Relaxed point defects in SrMoO4 (I41/a)

Each is one defect in a periodic cell, named by the atoms that it adds and removes. Nearby atoms may have rearranged, and its site needn't be the most stable one. Unless it was free, the lattice is the bulk crystal's, which may come from another functional.

F in place of one O atom (FMo10O39Sr10, charge -1), loosely relaxed in r2SCAN:
60
Lattice="8.1162 2.7054 -5.9931 -2.7054 8.1162 -5.9931 8.1162 2.7054 5.9931" pbc="T T T"
O 6.15 8 -9.522
O 3.431 8 -8.459
O 7.316 10.968 -8.467
Mo 8.127 6.777 -7.529
Sr 5.373 9.464 -7.507
O 12.185 12.84 -6.609
O 3.971 6.004 -6.498
O 1.375 7.525 -6.506
O 6.853 7.521 -6.539
O 9.374 11.405 -6.539
O 6.764 4.829 -5.468
O 3.954 8.666 -5.506
O 9.392 8.74 -5.468
O 6.808 10.206 -5.482
O 12.243 10.209 -5.478
Mo 2.705 4.047 -4.494
Sr 5.442 6.708 -4.536
Sr -0.098 6.841 -4.48
Sr 10.858 6.779 -4.527
Mo 2.689 9.455 -4.54
Mo 8.094 9.471 -4.505
Sr 10.82 12.135 -4.519
Mo 7.839 4.231 -4.068
O 7.367 2.557 -3.593
O 12.838 8.149 -3.565
O 3.543 5.236 -3.452
O 8.998 5.507 -3.531
O 1.939 8.183 -3.549
O 7.352 8.2 -3.515
O 8.817 10.751 -3.522
O 6.515 4.988 -2.688
O 4.617 2.616 -2.468
O 0.727 5.378 -2.516
O 11.631 5.363 -2.463
O 4.698 8.08 -2.491
O 10.081 8.206 -2.469
O 6.106 10.741 -2.506
Mo 5.36 3.976 -1.601
Mo 5.381 9.431 -1.551
Sr 2.613 1.336 -1.48
Mo 10.828 4.104 -1.508
Sr 2.696 6.751 -1.519
Sr 8.162 6.776 -1.513
Sr 13.593 6.781 -1.456
Mo 10.797 9.469 -1.458
O 6.671 3.264 -0.563
O 1.347 3.382 -0.605
O 4.254 4.924 -0.564
O 9.569 4.86 -0.505
O 6.675 8.783 -0.522
O 4.101 2.107 0.502
O 12.082 5.995 0.512
O 6.747 6.06 0.477
O 9.576 7.575 0.532
F 1.226 0.713 0.644
Sr 8.072 4.047 1.427
Mo 5.426 6.741 1.452
O 6.168 2.585 2.443
O 10.036 5.48 2.449
O 7.398 5.479 3.494

F in place of one O atom (FMo10O39Sr10, atomic moments summing to 0.9 μB), loosely relaxed in r2SCAN:
60
Lattice="8.1162 2.7054 -5.9931 -2.7054 8.1162 -5.9931 8.1162 2.7054 5.9931" pbc="T T T"
O 6.16 8 -9.53
O 3.431 8.017 -8.467
O 7.31 10.953 -8.488
Mo 8.141 6.765 -7.516
Sr 5.413 9.414 -7.515
O 12.186 12.844 -6.581
O 3.978 6.018 -6.506
O 1.381 7.523 -6.507
O 6.869 7.513 -6.532
O 9.349 11.405 -6.539
O 6.772 4.837 -5.46
O 3.937 8.7 -5.52
O 9.403 8.741 -5.47
O 6.808 10.202 -5.489
O 12.248 10.169 -5.494
Mo 2.716 4.054 -4.497
Sr -0.055 6.805 -4.476
Sr 5.424 6.761 -4.546
Sr 10.838 6.779 -4.511
Mo 2.677 9.455 -4.524
Mo 8.1 9.475 -4.513
Sr 10.809 12.113 -4.527
Mo 7.873 4.206 -4.135
O 12.842 8.138 -3.577
O 7.299 2.613 -3.526
O 3.538 5.267 -3.484
O 8.948 5.489 -3.492
O 1.947 8.176 -3.535
O 7.363 8.209 -3.516
O 8.813 10.761 -3.528
O 6.418 5.078 -2.727
O 4.636 2.67 -2.456
O 11.597 5.346 -2.469
O 0.74 5.355 -2.51
O 4.7 8.1 -2.486
O 10.093 8.21 -2.47
O 6.108 10.749 -2.477
Mo 5.459 3.976 -1.613
Sr 2.634 1.333 -1.482
Mo 10.802 4.089 -1.51
Sr 2.692 6.757 -1.529
Sr 8.163 6.824 -1.494
Sr 13.574 6.774 -1.469
Mo 5.38 9.437 -1.53
Mo 10.804 9.479 -1.466
O 4.271 4.852 -0.658
O 6.665 3.258 -0.553
O 1.345 3.359 -0.577
O 9.539 4.842 -0.512
O 6.67 8.783 -0.502
O 4.094 2.104 0.516
O 6.728 6.024 0.456
O 12.081 5.99 0.51
O 9.574 7.565 0.537
F 1.205 0.698 0.65
Sr 8.109 4.051 1.475
Mo 5.437 6.733 1.451
O 6.162 2.59 2.447
O 10.068 5.487 2.463
O 7.406 5.478 3.5

F in place of one O atom (FMo28O111Sr28, charge +1), relaxed in r2SCAN:
168
Lattice="0 -5.4108 -11.9861 -2.7054 13.5269 -5.9931 13.5269 -2.7054 5.9931" pbc="T T T"
O -1.951 5.361 -15.511
O -0.741 2.756 -14.451
O -0.74 8.159 -14.475
O 0.766 5.296 -14.442
Sr 2.708 1.344 -13.475
Mo 0.003 4.027 -13.464
Sr 2.716 6.753 -13.475
Mo -0.044 -1.437 -13.415
O 1.268 3.272 -12.479
O 6.719 3.328 -12.523
O -1.278 4.787 -12.505
O 4.14 4.789 -12.502
O 1.281 8.72 -12.517
O 1.073 -2.389 -12.344
F 1.467 -4.887 -11.495
O 1.243 0.521 -11.493
O 6.682 0.611 -11.475
O 4.136 2.091 -11.471
O 1.274 6.006 -11.47
O 6.687 6.012 -11.471
O -1.276 7.509 -11.469
O 4.132 7.5 -11.464
Mo -0.067 -3.993 -10.676
Sr 2.728 -1.346 -10.501
Mo -0.007 1.317 -10.501
Mo 5.412 1.353 -10.487
Sr 2.704 4.054 -10.481
Sr 8.101 4.06 -10.507
Mo 0 6.756 -10.492
Mo 5.41 6.759 -10.487
O 10.145 5.571 -9.651
O 0.651 -2.826 -9.62
O 4.672 -5.346 -9.511
O 6.141 -2.78 -9.517
O 4.665 0.069 -9.517
O 10.068 0.111 -9.526
O 0.749 2.59 -9.53
O 6.159 2.639 -9.521
O -0.748 5.483 -9.512
O 4.671 5.48 -9.51
O 0.748 8.031 -9.516
O 6.146 8.037 -9.503
O -0.752 10.894 -9.513
O 7.363 -5.335 -8.472
O 3.402 -2.802 -8.503
O 8.847 -2.769 -8.476
O 1.955 0.053 -8.481
O 7.369 0.092 -8.481
O 3.452 2.616 -8.476
O 8.868 2.658 -8.488
O 1.96 5.469 -8.464
O 7.412 5.51 -8.494
O 3.444 8.031 -8.462
O -1.963 8.057 -8.463
Sr 10.731 -6.755 -7.522
Mo 2.697 -4.084 -7.501
Mo 8.098 -4.047 -7.5
Sr 5.401 -1.355 -7.497
Sr -0.018 -1.339 -7.473
Sr 10.797 -1.342 -7.504
Mo 2.701 1.338 -7.505
Mo 8.12 1.373 -7.513
Sr -0.002 4.053 -7.496
Sr 5.417 4.063 -7.495
Sr 10.832 4.058 -7.484
Mo 2.705 6.748 -7.486
Mo 8.114 6.79 -7.483
Sr 0.019 9.447 -7.5
Sr 5.397 9.464 -7.48
O 9.368 -4.79 -6.511
O 1.401 -3.335 -6.549
O 6.819 -3.307 -6.522
O 12.197 -3.347 -6.517
O 3.977 0.596 -6.525
O 9.392 0.628 -6.53
O 1.426 2.084 -6.525
O 6.847 2.114 -6.53
O -1.424 6.03 -6.511
O 3.982 6.002 -6.51
O 9.414 6.041 -6.539
O 1.427 7.485 -6.503
O 6.825 7.506 -6.5
O -1.365 11.462 -6.524
O 3.964 -2.125 -5.495
O 9.372 -2.072 -5.484
O 1.424 -0.616 -5.475
O 6.82 -0.597 -5.482
O 12.24 -0.637 -5.475
O 3.981 3.306 -5.476
O 9.405 3.326 -5.479
O 6.849 4.811 -5.482
O -1.417 8.749 -5.464
O 3.994 8.7 -5.462
O 1.442 10.177 -5.473
O 12.073 -5.957 -5.421
O 1.415 4.776 -5.448
O 9.396 8.738 -5.446
Sr 5.411 -4.069 -4.498
Sr 10.732 -3.992 -4.46
Mo 2.707 -1.364 -4.507
Mo 8.095 -1.335 -4.498
Sr -0.001 1.354 -4.501
Sr 5.43 1.357 -4.524
Sr 10.816 1.354 -4.492
Mo 2.707 4.037 -4.486
Mo 8.126 4.069 -4.502
Sr 0.003 6.739 -4.482
Sr 5.411 6.749 -4.493
Sr 10.821 6.773 -4.489
Mo 2.714 9.434 -4.485
Mo 8.111 9.483 -4.476
Sr 0.084 12.09 -4.459
O 7.366 -2.625 -3.523
O 12.763 -2.649 -3.519
O 3.48 -0.09 -3.545
O 8.844 -0.058 -3.525
O 1.972 2.748 -3.507
O 7.381 2.792 -3.526
O 3.448 5.317 -3.511
O 8.865 5.354 -3.525
O 1.965 8.155 -3.51
O 7.369 8.199 -3.509
O 3.444 10.727 -3.517
O 4.671 -2.642 -2.485
O 10.047 -2.608 -2.455
O 0.816 -0.064 -2.478
O 6.152 -0.074 -2.479
O 11.559 -0.071 -2.471
O 4.693 2.779 -2.498
O 10.077 2.796 -2.472
O 6.156 5.345 -2.466
O 4.667 8.179 -2.469
O 6.133 10.744 -2.49
O 11.547 -5.44 -2.45
O 0.792 5.201 -2.38
O 10.045 8.281 -2.407
Sr 2.813 1.343 -1.564
Mo 5.418 -1.364 -1.51
Mo 10.81 -1.337 -1.482
Sr 8.116 1.366 -1.502
Mo 5.411 4.061 -1.505
Mo 10.823 4.07 -1.492
Sr 8.121 6.76 -1.497
Mo 5.412 9.461 -1.502
Mo 10.878 9.523 -1.468
O 6.691 -2.108 -0.527
O 12.089 -2.093 -0.512
O 4.138 -0.629 -0.525
O 9.539 -0.581 -0.507
O 6.678 3.319 -0.517
O 4.102 4.777 -0.538
O 9.55 4.822 -0.512
O 9.765 10.443 -0.392
O 9.544 -3.307 0.529
O 6.679 0.614 0.513
O 12.094 0.612 0.525
O 4.115 2.086 0.515
O 9.548 2.121 0.517
O 9.572 7.571 0.492
Sr 8.098 -1.349 1.486
Mo 5.403 1.349 1.495
Mo 10.815 1.363 1.497
Sr 8.113 4.066 1.495
Mo 10.825 6.793 1.487
O 11.559 -2.762 2.5
O 10.054 0.089 2.468
O 11.572 2.631 2.481
O 12.725 0.054 3.534

F in place of one O atom (FMo10O39Sr10, charge +1), loosely relaxed in HSE06:
60
Lattice="8.1162 2.7054 -5.9931 -2.7054 8.1162 -5.9931 8.1162 2.7054 5.9931" pbc="T T T"
O 6.147 8.071 -9.521
O 3.422 8.071 -8.467
O 7.412 10.841 -8.466
Sr 5.407 9.478 -7.488
Mo 8.069 6.67 -7.412
O 3.967 6.063 -6.532
O 1.433 7.465 -6.533
O 6.791 7.463 -6.521
O 9.425 11.451 -6.543
O 9.184 5.733 -6.356
O 12.479 13.149 -6.393
O 9.354 8.654 -5.498
O 6.854 10.177 -5.465
O 12.279 10.261 -5.491
O 6.667 4.859 -5.408
O 3.977 8.799 -5.444
Mo 8.049 4.128 -4.685
Mo 2.719 4.024 -4.472
Sr 10.831 6.771 -4.515
Mo 8.12 9.432 -4.506
Mo 2.692 9.494 -4.475
Sr 10.828 12.179 -4.532
Sr 0.1 6.656 -4.437
Sr 5.321 6.846 -4.447
O 7.454 2.883 -3.671
O 8.751 5.283 -3.636
O 8.895 10.699 -3.566
O 3.417 5.328 -3.521
O 1.993 8.188 -3.525
O 7.372 8.186 -3.52
O 12.763 8.245 -3.54
O 4.743 2.827 -2.518
O 11.492 5.303 -2.51
O 10.101 8.173 -2.478
O 6.223 10.756 -2.467
O 0.788 5.179 -2.36
O 6.109 5.41 -2.426
O 4.636 8.311 -2.384
Sr 2.838 1.343 -1.568
Mo 10.822 4.016 -1.514
Mo 5.405 4.102 -1.499
Sr 2.71 6.762 -1.474
Sr 8.122 6.767 -1.485
Sr 13.425 6.779 -1.53
Mo 5.476 9.537 -1.458
Mo 10.82 9.472 -1.529
O 6.692 3.371 -0.558
O 9.533 4.736 -0.569
O 4.092 4.77 -0.532
O 6.75 8.775 -0.529
F 1.468 0.538 0.504
O 4.126 2.082 0.529
O 12.094 6.021 0.523
O 6.676 6.058 0.544
O 9.545 7.427 0.558
Sr 8.116 4.057 1.497
Mo 5.407 6.803 1.497
O 6.11 2.662 2.486
O 10.123 5.442 2.484
O 7.322 5.472 3.546

F in place of one O atom (FMo10O39Sr10, atomic moments summing to 0.9 μB), loosely relaxed in HSE06:
60
Lattice="8.1162 2.7054 -5.9931 -2.7054 8.1162 -5.9931 8.1162 2.7054 5.9931" pbc="T T T"
O 6.146 7.993 -9.541
O 3.419 8.01 -8.458
O 7.323 10.96 -8.482
Mo 8.141 6.764 -7.514
Sr 5.414 9.412 -7.517
O 12.194 12.831 -6.59
O 3.969 6.033 -6.517
O 1.385 7.51 -6.518
O 6.875 7.502 -6.543
O 9.344 11.417 -6.548
O 3.931 8.715 -5.509
O 9.397 8.753 -5.462
O 6.815 10.19 -5.479
O 12.256 10.154 -5.483
O 6.77 4.831 -5.447
Mo 2.717 4.054 -4.496
Sr -0.051 6.797 -4.476
Sr 5.422 6.758 -4.549
Sr 10.828 6.773 -4.505
Mo 2.678 9.456 -4.523
Mo 8.101 9.475 -4.514
Sr 10.814 12.119 -4.526
Mo 7.87 4.202 -4.14
O 12.851 8.144 -3.587
O 7.309 2.621 -3.528
O 3.52 5.265 -3.496
O 8.928 5.479 -3.497
O 1.959 8.183 -3.544
O 7.375 8.217 -3.527
O 8.803 10.755 -3.541
O 6.403 5.08 -2.72
O 0.727 5.348 -2.497
O 11.585 5.338 -2.456
O 4.715 8.108 -2.478
O 10.102 8.216 -2.461
O 6.096 10.743 -2.465
O 4.652 2.683 -2.443
Mo 5.467 3.979 -1.614
Sr 2.638 1.337 -1.485
Mo 10.802 4.087 -1.509
Sr 2.693 6.758 -1.533
Sr 8.166 6.825 -1.494
Sr 13.576 6.776 -1.461
Mo 5.38 9.437 -1.531
Mo 10.801 9.479 -1.468
O 4.28 4.836 -0.672
O 6.663 3.27 -0.565
O 1.337 3.369 -0.586
O 9.545 4.827 -0.523
O 6.663 8.795 -0.512
O 4.1 2.092 0.528
O 6.721 6.036 0.466
O 12.074 6.001 0.52
O 9.58 7.548 0.547
F 1.202 0.703 0.654
Sr 8.112 4.053 1.477
Mo 5.438 6.731 1.452
O 6.149 2.586 2.436
O 10.082 5.493 2.453
O 7.418 5.485 3.51

F in place of one O atom (FMo10O39Sr10, charge -1), loosely relaxed in HSE06:
60
Lattice="8.1162 2.7054 -5.9931 -2.7054 8.1162 -5.9931 8.1162 2.7054 5.9931" pbc="T T T"
O 6.138 7.98 -9.537
O 3.419 7.998 -8.453
O 7.35 10.968 -8.454
Mo 8.126 6.781 -7.526
Sr 5.381 9.461 -7.524
O 6.864 7.528 -6.556
O 12.187 12.806 -6.627
O 3.95 6.022 -6.507
O 1.378 7.515 -6.517
O 9.366 11.424 -6.537
O 6.725 4.842 -5.481
O 3.94 8.691 -5.506
O 9.389 8.759 -5.458
O 6.82 10.206 -5.478
O 12.251 10.179 -5.472
Sr 5.459 6.691 -4.564
Mo 2.7 4.048 -4.494
Sr 10.832 6.763 -4.511
Sr -0.113 6.852 -4.487
Mo 2.688 9.452 -4.537
Mo 8.096 9.482 -4.509
Sr 10.842 12.145 -4.513
Mo 7.839 4.233 -4.055
O 7.366 2.555 -3.594
O 12.851 8.145 -3.579
O 1.959 8.191 -3.551
O 3.513 5.243 -3.474
O 8.967 5.531 -3.524
O 7.365 8.221 -3.527
O 8.803 10.751 -3.529
O 6.476 4.977 -2.667
O 0.708 5.368 -2.51
O 4.721 8.078 -2.487
O 10.089 8.216 -2.458
O 6.09 10.731 -2.497
O 4.645 2.638 -2.443
O 11.614 5.348 -2.443
Mo 5.402 3.966 -1.583
Mo 5.382 9.422 -1.555
Sr 2.603 1.336 -1.468
Mo 10.826 4.102 -1.495
Sr 2.694 6.753 -1.524
Sr 8.169 6.784 -1.52
Mo 10.792 9.475 -1.462
Sr 13.619 6.793 -1.424
O 1.346 3.408 -0.616
O 4.268 4.901 -0.606
O 6.664 3.252 -0.548
O 9.568 4.845 -0.508
O 6.665 8.79 -0.533
O 4.11 2.093 0.514
O 12.061 6.001 0.524
O 6.732 6.053 0.471
O 9.572 7.555 0.548
F 1.255 0.72 0.629
Sr 8.082 4.048 1.444
Mo 5.429 6.728 1.448
O 6.158 2.573 2.431
O 10.061 5.482 2.443
O 7.417 5.499 3.489
